Relaxed structures from a DFT study of one Ni atom on free-standing graphene with a single C vacancy, at 6% biaxial tension

They can include metastable forms and reference structures, such as a clean host or a free molecule. Learned potentials proposed many of the starting structures, and made any amorphous part.

A slab (C71Ni, net moment 2 μB), relaxed in r2SCAN+rVV10:
72
Lattice="15.6122 0 0 -7.8061 13.5206 0 0 0 14" pbc="T T F"
C 5.231 0 0.004
C 7.805 0 0.003
C 10.379 0 0.004
C 2.63 1.518 0.007
C 5.218 1.504 0.003
C 7.805 1.502 0.003
C 10.392 1.504 0.003
C 12.98 1.519 0.005
C -1.325 2.312 0.018
C 1.321 2.312 0.017
C 3.91 2.258 0.004
C 6.507 2.256 0.002
C 9.102 2.256 0.002
C 11.7 2.258 0.003
C -1.317 3.805 0.011
C 1.315 3.805 0.01
C 3.911 3.768 0.003
C 6.507 3.758 0.002
C 9.102 3.758 0.002
C 11.699 3.768 0.003
C -2.617 4.532 0.004
C -0.001 4.539 0.01
C 2.614 4.531 0.004
C 5.206 4.509 0.002
C 7.805 4.507 0.002
C 10.403 4.509 0.003
C -2.607 6.022 0.003
C -0.001 6.028 0.005
C 2.604 6.022 0.003
C 5.203 6.009 0.002
C 7.805 6.005 0.002
C 10.407 6.009 0.003
C -3.904 6.761 0.003
C -1.303 6.77 0.004
C 1.3 6.77 0.003
C 3.902 6.761 0.002
C 6.504 6.757 0.002
C 9.106 6.756 0.003
C 6.498 8.249 0.003
C 9.112 8.249 0.004
C -3.895 8.253 0.003
C -1.3 8.264 0.004
C 1.297 8.264 0.004
C 3.893 8.253 0.003
C -5.191 8.99 0.004
C -2.596 9.009 0.003
C -0.001 9.014 0.004
C 2.592 9.009 0.003
C 5.188 8.99 0.004
C 7.805 9.005 0.004
C -5.17 10.478 0.01
C -2.587 10.507 0.004
C -0.001 10.513 0.003
C 2.584 10.506 0.004
C 5.167 10.478 0.01
C 7.806 10.484 0.006
C -6.467 11.219 0.021
C 6.464 11.22 0.016
C -3.877 11.251 0.01
C -1.294 11.263 0.003
C 1.291 11.263 0.003
C 3.874 11.251 0.009
C -3.853 12.758 0.01
C -1.289 12.766 0.003
C 1.287 12.766 0.003
C 3.851 12.758 0.01
C -5.143 13.511 0.02
C 5.141 13.511 0.016
C -0.002 1.712 0.071
C -6.324 12.665 0.085
C 6.322 12.665 0.063
Ni 15.607 0 0.724
